Relaxed structures from a DFT study of these cases:
- the reaction H2 → H* + H* on TiN(111), with a full layer of O in the places of the next N, and H on one O in three
- the reaction OH* + H2 → H* + H2O on TiN(111), with a full layer of O in the places of the next N, and H on one O in three
- H2 adsorbed on TiN(111), with a full layer of O in the places of the next N, and H on one O in three

They can include metastable forms and reference structures, such as a clean host or a free molecule. Learned potentials proposed many of the starting structures, and made any amorphous part.

A slab (H6N36O24Ti48), relaxed in r2SCAN+rVV10 with the first 48 atoms held:
114
Lattice="10.3475 0 0 -5.1737 8.9612 0 0 0 25" pbc="T T F"
O 1.725 0 6
O 6.898 0 6
O -0.862 1.494 6
O 4.312 1.494 6
O 1.725 2.987 6
O 6.898 2.987 6
O -0.862 4.481 6
O 4.312 4.481 6
O -3.449 5.974 6
O 1.725 5.974 6
O -0.862 7.468 6
O 4.312 7.468 6
Ti 3.449 0 6.95
Ti 8.623 0 6.95
Ti 0.862 1.494 6.95
Ti 6.036 1.494 6.95
Ti -1.725 2.987 6.95
Ti 3.449 2.987 6.95
Ti 0.862 4.481 6.95
Ti 6.036 4.481 6.95
Ti -1.725 5.974 6.95
Ti 3.449 5.974 6.95
Ti -4.312 7.468 6.95
Ti 0.862 7.468 6.95
N 0 0 8.17
N 5.174 0 8.17
N 2.587 1.494 8.17
N 7.761 1.494 8.17
N 0 2.987 8.17
N 5.174 2.987 8.17
N -2.587 4.481 8.17
N 2.587 4.481 8.17
N 0 5.974 8.17
N 5.174 5.974 8.17
N -2.587 7.468 8.17
N 2.587 7.468 8.17
Ti 1.725 0 9.389
Ti 6.898 0 9.389
Ti -0.862 1.494 9.389
Ti 4.312 1.494 9.389
Ti 1.725 2.987 9.389
Ti 6.898 2.987 9.389
Ti -0.862 4.481 9.389
Ti 4.312 4.481 9.389
Ti -3.449 5.974 9.389
Ti 1.725 5.974 9.389
Ti -0.862 7.468 9.389
Ti 4.312 7.468 9.389
N 0.86 1.497 10.612
N 6.034 1.497 10.614
N -1.72 2.987 10.613
N 3.453 2.986 10.611
N 0.86 4.476 10.613
N 6.033 4.476 10.611
N -1.727 5.976 10.612
N 3.447 5.978 10.613
N -4.307 7.467 10.613
N 0.866 7.467 10.612
N -1.727 8.957 10.612
N 3.447 8.957 10.611
Ti 2.584 1.494 11.833
Ti 7.76 1.491 11.834
Ti 2.587 4.479 11.834
Ti 7.758 4.477 11.834
Ti -0.002 5.974 11.833
Ti 5.173 5.973 11.834
Ti 0 8.959 11.833
Ti 5.173 8.959 11.832
Ti 0.001 2.988 11.852
Ti 5.174 2.988 11.851
Ti -2.587 7.467 11.85
Ti 2.588 7.468 11.85
N -0.856 1.502 13.067
N 4.316 1.503 13.066
N 1.712 2.987 13.068
N 6.885 2.986 13.067
N -0.857 4.468 13.067
N 4.318 4.469 13.068
N -3.444 5.983 13.068
N 1.73 5.983 13.066
N -0.876 7.466 13.067
N 4.298 7.467 13.067
N -3.444 8.949 13.066
N 1.731 8.949 13.067
Ti 3.489 0.071 14.249
Ti 0.904 1.421 14.248
Ti 6.077 1.423 14.245
Ti 8.541 2.983 14.249
Ti 0.902 4.55 14.249
Ti -1.684 5.901 14.249
Ti 0.778 7.466 14.247
Ti 5.954 7.466 14.249
Ti 8.663 0.068 14.25
Ti 3.367 2.987 14.25
Ti 6.077 4.549 14.252
Ti 3.49 5.903 14.25
O 2.588 1.49 15.269
O 7.759 1.49 15.268
O 2.585 4.479 15.268
O 7.76 4.479 15.268
O -0.001 5.972 15.269
O 5.173 5.972 15.268
O -0.003 8.96 15.271
O 5.172 8.959 15.268
O -0.001 2.985 15.38
O 5.173 2.985 15.378
O -2.588 7.466 15.38
O 2.585 7.466 15.381
H 0.001 2.986 16.343
H 5.174 2.956 16.341
H -2.587 7.467 16.343
H 2.581 7.468 16.343
H 5.168 1.1 17.571
H 5.174 1.516 18.19

A slab (H6N36O24Ti48), relaxed in r2SCAN+rVV10 with the first 48 atoms held:
114
Lattice="10.3475 0 0 -5.1737 8.9612 0 0 0 25" pbc="T T F"
O 1.725 0 6
O 6.898 0 6
O -0.862 1.494 6
O 4.312 1.494 6
O 1.725 2.987 6
O 6.898 2.987 6
O -0.862 4.481 6
O 4.312 4.481 6
O -3.449 5.974 6
O 1.725 5.974 6
O -0.862 7.468 6
O 4.312 7.468 6
Ti 3.449 0 6.95
Ti 8.623 0 6.95
Ti 0.862 1.494 6.95
Ti 6.036 1.494 6.95
Ti -1.725 2.987 6.95
Ti 3.449 2.987 6.95
Ti 0.862 4.481 6.95
Ti 6.036 4.481 6.95
Ti -1.725 5.974 6.95
Ti 3.449 5.974 6.95
Ti -4.312 7.468 6.95
Ti 0.862 7.468 6.95
N 0 0 8.17
N 5.174 0 8.17
N 2.587 1.494 8.17
N 7.761 1.494 8.17
N 0 2.987 8.17
N 5.174 2.987 8.17
N -2.587 4.481 8.17
N 2.587 4.481 8.17
N 0 5.974 8.17
N 5.174 5.974 8.17
N -2.587 7.468 8.17
N 2.587 7.468 8.17
Ti 1.725 0 9.389
Ti 6.898 0 9.389
Ti -0.862 1.494 9.389
Ti 4.312 1.494 9.389
Ti 1.725 2.987 9.389
Ti 6.898 2.987 9.389
Ti -0.862 4.481 9.389
Ti 4.312 4.481 9.389
Ti -3.449 5.974 9.389
Ti 1.725 5.974 9.389
Ti -0.862 7.468 9.389
Ti 4.312 7.468 9.389
N 0.86 1.497 10.612
N 6.034 1.497 10.612
N -1.721 2.987 10.612
N 3.453 2.987 10.612
N 0.86 4.476 10.612
N 6.034 4.476 10.612
N -1.727 5.977 10.612
N 3.447 5.977 10.612
N -4.307 7.467 10.612
N 0.866 7.467 10.613
N -1.727 8.957 10.612
N 3.447 8.957 10.612
Ti 2.585 1.492 11.832
Ti 7.759 1.493 11.833
Ti 2.586 4.48 11.833
Ti 7.76 4.479 11.834
Ti -0.001 5.972 11.833
Ti 5.173 5.974 11.833
Ti -5.174 8.959 11.833
Ti 0 8.96 11.833
Ti 0 2.988 11.851
Ti 5.174 2.987 11.852
Ti -2.587 7.467 11.851
Ti 2.588 7.467 11.85
N -0.857 1.503 13.067
N 4.317 1.501 13.065
N 1.711 2.986 13.066
N 6.885 2.986 13.068
N -0.857 4.469 13.068
N 4.318 4.469 13.066
N -3.444 5.983 13.069
N 1.729 5.984 13.067
N -0.876 7.466 13.067
N 4.299 7.467 13.067
N -3.443 8.949 13.067
N 1.73 8.949 13.067
Ti 3.489 0.07 14.249
Ti 8.662 0.069 14.249
Ti 0.903 1.422 14.248
Ti 3.37 2.984 14.242
Ti 8.54 2.985 14.249
Ti 3.49 5.902 14.246
Ti 0.779 7.467 14.249
Ti 6.076 1.422 14.25
Ti 0.904 4.549 14.25
Ti 6.075 4.548 14.252
Ti -1.684 5.901 14.251
Ti 5.953 7.466 14.251
O 2.585 1.491 15.266
O 7.76 1.49 15.268
O 2.585 4.48 15.269
O 7.76 4.479 15.269
O 0 5.971 15.269
O 5.171 5.971 15.269
O -0.002 8.959 15.268
O 5.172 8.959 15.268
O 0.001 2.984 15.382
O 5.171 2.985 15.379
O -2.587 7.468 15.381
O 2.586 7.467 15.379
H 0 2.981 16.344
H 5.144 2.99 16.342
H -2.58 7.482 16.343
H 2.587 7.473 16.341
H 3.317 3.697 17.516
H 3.584 3.354 18.122

A slab (H6N36O24Ti48), relaxed in r2SCAN+rVV10 with the first 48 atoms held:
114
Lattice="10.3475 0 0 -5.1737 8.9612 0 0 0 25" pbc="T T F"
O 1.725 0 6
O 6.898 0 6
O -0.862 1.494 6
O 4.312 1.494 6
O 1.725 2.987 6
O 6.898 2.987 6
O -0.862 4.481 6
O 4.312 4.481 6
O -3.449 5.974 6
O 1.725 5.974 6
O -0.862 7.468 6
O 4.312 7.468 6
Ti 3.449 0 6.95
Ti 8.623 0 6.95
Ti 0.862 1.494 6.95
Ti 6.036 1.494 6.95
Ti -1.725 2.987 6.95
Ti 3.449 2.987 6.95
Ti 0.862 4.481 6.95
Ti 6.036 4.481 6.95
Ti -1.725 5.974 6.95
Ti 3.449 5.974 6.95
Ti -4.312 7.468 6.95
Ti 0.862 7.468 6.95
N 0 0 8.17
N 5.174 0 8.17
N 2.587 1.494 8.17
N 7.761 1.494 8.17
N 0 2.987 8.17
N 5.174 2.987 8.17
N -2.587 4.481 8.17
N 2.587 4.481 8.17
N 0 5.974 8.17
N 5.174 5.974 8.17
N -2.587 7.468 8.17
N 2.587 7.468 8.17
Ti 1.725 0 9.389
Ti 6.898 0 9.389
Ti -0.862 1.494 9.389
Ti 4.312 1.494 9.389
Ti 1.725 2.987 9.389
Ti 6.898 2.987 9.389
Ti -0.862 4.481 9.389
Ti 4.312 4.481 9.389
Ti -3.449 5.974 9.389
Ti 1.725 5.974 9.389
Ti -0.862 7.468 9.389
Ti 4.312 7.468 9.389
N 0.86 1.497 10.612
N 6.034 1.497 10.613
N -1.72 2.987 10.613
N 3.453 2.986 10.612
N 0.86 4.476 10.613
N 6.033 4.476 10.611
N -1.727 5.976 10.612
N 3.447 5.978 10.613
N -4.307 7.467 10.612
N 0.866 7.467 10.612
N -1.727 8.957 10.612
N 3.446 8.957 10.611
Ti 2.584 1.494 11.833
Ti 7.76 1.492 11.834
Ti 2.587 4.479 11.833
Ti 7.758 4.477 11.833
Ti -0.002 5.973 11.832
Ti 5.173 5.974 11.834
Ti 0 8.96 11.833
Ti 5.173 8.959 11.832
Ti 0.001 2.988 11.853
Ti 5.174 2.988 11.851
Ti -2.587 7.467 11.85
Ti 2.588 7.468 11.85
N -0.856 1.501 13.067
N 4.317 1.503 13.067
N 1.712 2.987 13.068
N 6.885 2.985 13.067
N -0.857 4.468 13.067
N 4.318 4.469 13.068
N -3.444 5.983 13.067
N 1.73 5.983 13.066
N -0.876 7.466 13.067
N 4.298 7.467 13.067
N -3.444 8.949 13.066
N 1.731 8.949 13.067
Ti 3.49 0.071 14.249
Ti 8.663 0.067 14.249
Ti 0.903 1.421 14.249
Ti 6.078 1.421 14.249
Ti 3.367 2.987 14.249
Ti 8.542 2.984 14.247
Ti 0.902 4.549 14.25
Ti 6.078 4.549 14.25
Ti -1.684 5.9 14.249
Ti 3.491 5.903 14.25
Ti 0.778 7.465 14.248
Ti 5.954 7.466 14.249
O 2.587 1.49 15.268
O 7.761 1.489 15.269
O 2.586 4.479 15.268
O 7.76 4.479 15.269
O -0.001 5.972 15.269
O 5.173 5.971 15.269
O -0.002 8.958 15.268
O 5.172 8.959 15.269
O -0.001 2.985 15.376
O 5.173 2.986 15.38
O -2.588 7.466 15.38
O 2.586 7.465 15.381
H -0.03 2.983 16.339
H 5.172 2.985 16.343
H -2.585 7.471 16.343
H 2.579 7.464 16.343
H 8.688 2.566 17.838
H -1.626 3.306 17.909

A slab (H6N36O24Ti48), relaxed in r2SCAN+rVV10 with the first 48 atoms held:
114
Lattice="10.3475 0 0 -5.1737 8.9612 0 0 0 25" pbc="T T F"
O 1.725 0 6
O 6.898 0 6
O -0.862 1.494 6
O 4.312 1.494 6
O 1.725 2.987 6
O 6.898 2.987 6
O -0.862 4.481 6
O 4.312 4.481 6
O -3.449 5.974 6
O 1.725 5.974 6
O -0.862 7.468 6
O 4.312 7.468 6
Ti 3.449 0 6.95
Ti 8.623 0 6.95
Ti 0.862 1.494 6.95
Ti 6.036 1.494 6.95
Ti -1.725 2.987 6.95
Ti 3.449 2.987 6.95
Ti 0.862 4.481 6.95
Ti 6.036 4.481 6.95
Ti -1.725 5.974 6.95
Ti 3.449 5.974 6.95
Ti -4.312 7.468 6.95
Ti 0.862 7.468 6.95
N 0 0 8.17
N 5.174 0 8.17
N 2.587 1.494 8.17
N 7.761 1.494 8.17
N 0 2.987 8.17
N 5.174 2.987 8.17
N -2.587 4.481 8.17
N 2.587 4.481 8.17
N 0 5.974 8.17
N 5.174 5.974 8.17
N -2.587 7.468 8.17
N 2.587 7.468 8.17
Ti 1.725 0 9.389
Ti 6.898 0 9.389
Ti -0.862 1.494 9.389
Ti 4.312 1.494 9.389
Ti 1.725 2.987 9.389
Ti 6.898 2.987 9.389
Ti -0.862 4.481 9.389
Ti 4.312 4.481 9.389
Ti -3.449 5.974 9.389
Ti 1.725 5.974 9.389
Ti -0.862 7.468 9.389
Ti 4.312 7.468 9.389
N 0.86 1.497 10.612
N 6.034 1.497 10.613
N -1.72 2.986 10.612
N 3.453 2.987 10.612
N 0.86 4.476 10.612
N 6.034 4.476 10.612
N -1.727 5.977 10.612
N 3.447 5.977 10.612
N -4.307 7.467 10.612
N 0.866 7.467 10.613
N -1.727 8.957 10.612
N 3.447 8.957 10.612
Ti 2.585 1.492 11.832
Ti 7.76 1.492 11.833
Ti 2.587 4.479 11.833
Ti 7.76 4.478 11.833
Ti -0.002 5.973 11.832
Ti 5.172 5.973 11.833
Ti 0 8.96 11.833
Ti 5.174 8.959 11.832
Ti 0.001 2.988 11.851
Ti 5.174 2.987 11.851
Ti -2.587 7.468 11.851
Ti 2.588 7.467 11.85
N -0.856 1.502 13.066
N 4.316 1.502 13.067
N 1.712 2.986 13.066
N 6.885 2.986 13.067
N -0.857 4.469 13.067
N 4.318 4.468 13.067
N -3.443 5.982 13.066
N 1.729 5.984 13.067
N -0.876 7.467 13.068
N 4.298 7.466 13.066
N 1.731 8.948 13.067
N -3.443 8.95 13.066
Ti 8.663 0.07 14.25
Ti 0.903 1.422 14.247
Ti 6.077 1.422 14.248
Ti 3.366 2.986 14.248
Ti 8.541 2.985 14.247
Ti 0.902 4.548 14.249
Ti 6.076 4.549 14.25
Ti 3.49 5.901 14.249
Ti 0.779 7.466 14.249
Ti 5.956 7.466 14.244
Ti 3.489 0.069 14.253
Ti -1.684 5.901 14.25
O 2.585 1.49 15.269
O 7.76 1.491 15.268
O 2.585 4.479 15.267
O 7.759 4.479 15.269
O -0.001 5.971 15.267
O 5.173 5.973 15.267
O -0.001 8.959 15.267
O 5.173 8.957 15.27
O -0.001 2.985 15.381
O 5.173 2.985 15.38
O -2.588 7.465 15.376
O 2.587 7.465 15.379
H -0.001 2.988 16.343
H 5.172 2.98 16.342
H -2.617 7.468 16.339
H 2.586 7.464 16.342
H -4.348 8.034 17.564
H -3.995 7.773 18.166

A slab (H6N36O24Ti48), relaxed in r2SCAN+rVV10 with the first 48 atoms held:
114
Lattice="10.3475 0 0 -5.1737 8.9612 0 0 0 25" pbc="T T F"
O 1.725 0 6
O 6.898 0 6
O -0.862 1.494 6
O 4.312 1.494 6
O 1.725 2.987 6
O 6.898 2.987 6
O -0.862 4.481 6
O 4.312 4.481 6
O -3.449 5.974 6
O 1.725 5.974 6
O -0.862 7.468 6
O 4.312 7.468 6
Ti 3.449 0 6.95
Ti 8.623 0 6.95
Ti 0.862 1.494 6.95
Ti 6.036 1.494 6.95
Ti -1.725 2.987 6.95
Ti 3.449 2.987 6.95
Ti 0.862 4.481 6.95
Ti 6.036 4.481 6.95
Ti -1.725 5.974 6.95
Ti 3.449 5.974 6.95
Ti -4.312 7.468 6.95
Ti 0.862 7.468 6.95
N 0 0 8.17
N 5.174 0 8.17
N 2.587 1.494 8.17
N 7.761 1.494 8.17
N 0 2.987 8.17
N 5.174 2.987 8.17
N -2.587 4.481 8.17
N 2.587 4.481 8.17
N 0 5.974 8.17
N 5.174 5.974 8.17
N -2.587 7.468 8.17
N 2.587 7.468 8.17
Ti 1.725 0 9.389
Ti 6.898 0 9.389
Ti -0.862 1.494 9.389
Ti 4.312 1.494 9.389
Ti 1.725 2.987 9.389
Ti 6.898 2.987 9.389
Ti -0.862 4.481 9.389
Ti 4.312 4.481 9.389
Ti -3.449 5.974 9.389
Ti 1.725 5.974 9.389
Ti -0.862 7.468 9.389
Ti 4.312 7.468 9.389
N 0.86 1.497 10.612
N 6.034 1.497 10.612
N -1.721 2.987 10.612
N 3.453 2.987 10.612
N 0.86 4.476 10.611
N 6.034 4.476 10.612
N -1.727 5.978 10.612
N 3.447 5.978 10.613
N -4.308 7.467 10.613
N 0.866 7.467 10.612
N -1.727 8.957 10.612
N 3.447 8.957 10.612
Ti 2.585 1.493 11.833
Ti 7.759 1.493 11.833
Ti 2.586 4.479 11.833
Ti 7.76 4.478 11.833
Ti -0.001 5.973 11.832
Ti 5.172 5.973 11.834
Ti 0 8.96 11.832
Ti 5.173 8.96 11.833
Ti 0 2.988 11.851
Ti 5.174 2.986 11.851
Ti -2.587 7.468 11.851
Ti 2.587 7.468 11.851
N -0.858 1.503 13.067
N 4.317 1.502 13.067
N 1.711 2.986 13.067
N 6.885 2.986 13.067
N -0.856 4.469 13.067
N 4.317 4.468 13.067
N -3.444 5.983 13.067
N 1.73 5.983 13.067
N -0.875 7.466 13.066
N 4.298 7.466 13.067
N -3.443 8.949 13.067
N 1.73 8.95 13.067
Ti 3.489 0.069 14.249
Ti 8.663 0.068 14.249
Ti 0.902 1.421 14.248
Ti 6.077 1.421 14.248
Ti 3.366 2.985 14.248
Ti 8.54 2.985 14.248
Ti 0.902 4.549 14.25
Ti 6.077 4.55 14.25
Ti -1.685 5.902 14.248
Ti 3.49 5.901 14.249
Ti 0.779 7.466 14.247
Ti 5.953 7.466 14.25
O 2.586 1.49 15.27
O 7.759 1.491 15.268
O 2.585 4.478 15.269
O 7.759 4.479 15.268
O -0.001 5.973 15.269
O 5.172 5.971 15.268
O -0.001 8.959 15.268
O 5.172 8.96 15.269
O -0.001 2.985 15.38
O 5.173 2.985 15.38
O -2.588 7.465 15.374
O 2.585 7.466 15.379
H -0.005 2.986 16.342
H 5.173 2.986 16.342
H -2.566 7.476 16.337
H 2.583 7.466 16.342
H -1.954 8.263 18.137
H -1.76 7.552 18.246

A slab (H4N36O23Ti48), relaxed in r2SCAN+rVV10 with the first 48 atoms held:
111
Lattice="10.3475 0 0 -5.1737 8.9612 0 0 0 25" pbc="T T F"
O 1.725 0 6
O 6.898 0 6
O -0.862 1.494 6
O 4.312 1.494 6
O 1.725 2.987 6
O 6.898 2.987 6
O -0.862 4.481 6
O 4.312 4.481 6
O -3.449 5.974 6
O 1.725 5.974 6
O -0.862 7.468 6
O 4.312 7.468 6
Ti 3.449 0 6.95
Ti 8.623 0 6.95
Ti 0.862 1.494 6.95
Ti 6.036 1.494 6.95
Ti -1.725 2.987 6.95
Ti 3.449 2.987 6.95
Ti 0.862 4.481 6.95
Ti 6.036 4.481 6.95
Ti -1.725 5.974 6.95
Ti 3.449 5.974 6.95
Ti -4.312 7.468 6.95
Ti 0.862 7.468 6.95
N 0 0 8.17
N 5.174 0 8.17
N 2.587 1.494 8.17
N 7.761 1.494 8.17
N 0 2.987 8.17
N 5.174 2.987 8.17
N -2.587 4.481 8.17
N 2.587 4.481 8.17
N 0 5.974 8.17
N 5.174 5.974 8.17
N -2.587 7.468 8.17
N 2.587 7.468 8.17
Ti 1.725 0 9.389
Ti 6.898 0 9.389
Ti -0.862 1.494 9.389
Ti 4.312 1.494 9.389
Ti 1.725 2.987 9.389
Ti 6.898 2.987 9.389
Ti -0.862 4.481 9.389
Ti 4.312 4.481 9.389
Ti -3.449 5.974 9.389
Ti 1.725 5.974 9.389
Ti -0.862 7.468 9.389
Ti 4.312 7.468 9.389
N 0.86 1.497 10.612
N 6.033 1.496 10.613
N -1.721 2.988 10.614
N 3.453 2.986 10.613
N 0.859 4.477 10.613
N 6.033 4.476 10.612
N -1.727 5.978 10.611
N 3.448 5.978 10.613
N -4.307 7.467 10.613
N 0.867 7.467 10.612
N -1.727 8.957 10.611
N 3.448 8.957 10.613
Ti 0.001 0.001 11.836
Ti 2.584 1.491 11.835
Ti 7.759 1.492 11.831
Ti 0.003 2.982 11.846
Ti 5.177 2.992 11.846
Ti 2.586 4.479 11.831
Ti 7.758 4.481 11.835
Ti -0.001 5.976 11.835
Ti 5.175 5.971 11.836
Ti -2.587 7.467 11.844
Ti 2.581 7.468 11.846
Ti 0 8.958 11.836
N -0.858 1.504 13.07
N 4.313 1.496 13.066
N 1.711 2.987 13.07
N 6.884 2.986 13.07
N -0.86 4.475 13.066
N 4.317 4.467 13.07
N -3.446 5.98 13.057
N 1.731 5.984 13.07
N -0.871 7.467 13.057
N 4.306 7.467 13.066
N 1.732 8.949 13.07
N -3.445 8.953 13.057
Ti 3.479 0.052 14.245
Ti 6.073 1.417 14.25
Ti 3.365 2.98 14.25
Ti 8.539 2.991 14.25
Ti -1.694 5.92 14.243
Ti 5.975 7.467 14.243
Ti 8.669 0.068 14.253
Ti 0.905 1.418 14.258
Ti 0.899 4.554 14.253
Ti 6.078 4.554 14.261
Ti 3.495 5.903 14.25
Ti 0.776 7.467 14.258
H -2.588 7.466 15.169
O 2.585 1.484 15.265
O 7.76 1.491 15.263
O -2.589 4.485 15.265
O 2.585 4.479 15.263
O -0.006 5.976 15.264
O 5.179 5.974 15.264
O -5.169 8.957 15.264
O -0.007 8.955 15.265
O -0.002 2.987 15.381
O 5.172 2.984 15.381
O 2.588 7.466 15.381
H -0.004 2.986 16.344
H 5.17 2.98 16.344
H 2.589 7.463 16.344

A slab (H4N36O24Ti48), relaxed in r2SCAN+rVV10 with the first 48 atoms held:
112
Lattice="10.3475 0 0 -5.1737 8.9612 0 0 0 25" pbc="T T F"
O 1.725 0 6
O 6.898 0 6
O -0.862 1.494 6
O 4.311 1.494 6
O 1.725 2.987 6
O 6.898 2.987 6
O -0.862 4.481 6
O 4.311 4.481 6
O -3.449 5.974 6
O 1.725 5.974 6
O -0.862 7.468 6
O 4.312 7.468 6
Ti 3.449 0 6.95
Ti 8.623 0 6.95
Ti 0.862 1.494 6.95
Ti 6.036 1.494 6.95
Ti -1.725 2.987 6.95
Ti 3.449 2.987 6.95
Ti 0.862 4.481 6.95
Ti 6.036 4.481 6.95
Ti -1.725 5.974 6.95
Ti 3.449 5.974 6.95
Ti -4.311 7.468 6.95
Ti 0.862 7.468 6.95
N 0 0 8.169
N 5.174 0 8.169
N 2.587 1.494 8.169
N 7.761 1.494 8.169
N 0 2.987 8.169
N 5.174 2.987 8.169
N -2.587 4.481 8.169
N 2.587 4.481 8.169
N 0 5.974 8.169
N 5.174 5.974 8.169
N -2.587 7.468 8.169
N 2.587 7.468 8.169
Ti 1.725 0 9.389
Ti 6.898 0 9.389
Ti -0.862 1.494 9.389
Ti 4.311 1.494 9.389
Ti 1.725 2.987 9.389
Ti 6.898 2.987 9.389
Ti -0.862 4.481 9.389
Ti 4.311 4.481 9.389
Ti -3.449 5.974 9.389
Ti 1.725 5.974 9.389
Ti -0.862 7.468 9.389
Ti 4.312 7.468 9.389
N 0.86 1.497 10.612
N 6.034 1.497 10.612
N -1.72 2.987 10.611
N 3.453 2.987 10.611
N 0.86 4.476 10.611
N 6.033 4.476 10.61
N -1.727 5.977 10.611
N 3.447 5.977 10.612
N -4.307 7.467 10.611
N 0.866 7.467 10.611
N -1.728 8.957 10.611
N 3.446 8.956 10.61
Ti 2.585 1.493 11.831
Ti 7.759 1.492 11.831
Ti 5.174 2.988 11.849
Ti 2.586 4.479 11.833
Ti 7.759 4.478 11.832
Ti -0.001 5.972 11.83
Ti 5.172 5.973 11.831
Ti -2.587 7.468 11.849
Ti -0.001 8.959 11.83
Ti 5.173 8.958 11.831
Ti 0.001 2.987 11.85
Ti 2.588 7.467 11.85
N -0.856 1.502 13.066
N 4.317 1.503 13.066
N 1.711 2.986 13.067
N 6.885 2.985 13.067
N -0.858 4.469 13.066
N 4.317 4.47 13.067
N -3.444 5.983 13.067
N 1.73 5.983 13.067
N -0.876 7.466 13.066
N 4.298 7.465 13.067
N -3.444 8.949 13.066
N 1.73 8.95 13.066
Ti 3.489 0.07 14.25
Ti 8.663 0.068 14.249
Ti 0.903 1.421 14.249
Ti 6.076 1.422 14.249
Ti 3.366 2.987 14.248
Ti 8.541 2.985 14.248
Ti 0.902 4.548 14.248
Ti 6.076 4.549 14.249
Ti -1.685 5.901 14.25
Ti 0.779 7.465 14.248
Ti 5.954 7.466 14.249
Ti 3.489 5.903 14.25
O 2.586 1.49 15.267
O 7.76 1.491 15.267
O 2.585 4.478 15.267
O 7.759 4.478 15.267
O -0.001 5.972 15.268
O 5.173 5.971 15.268
O -0.002 8.959 15.267
O 5.172 8.959 15.267
O -0.001 2.985 15.38
O 5.173 2.985 15.38
O -2.588 7.466 15.38
O 2.585 7.466 15.381
H -0.001 2.987 16.342
H 5.171 2.988 16.343
H -2.585 7.468 16.342
H 2.583 7.471 16.343
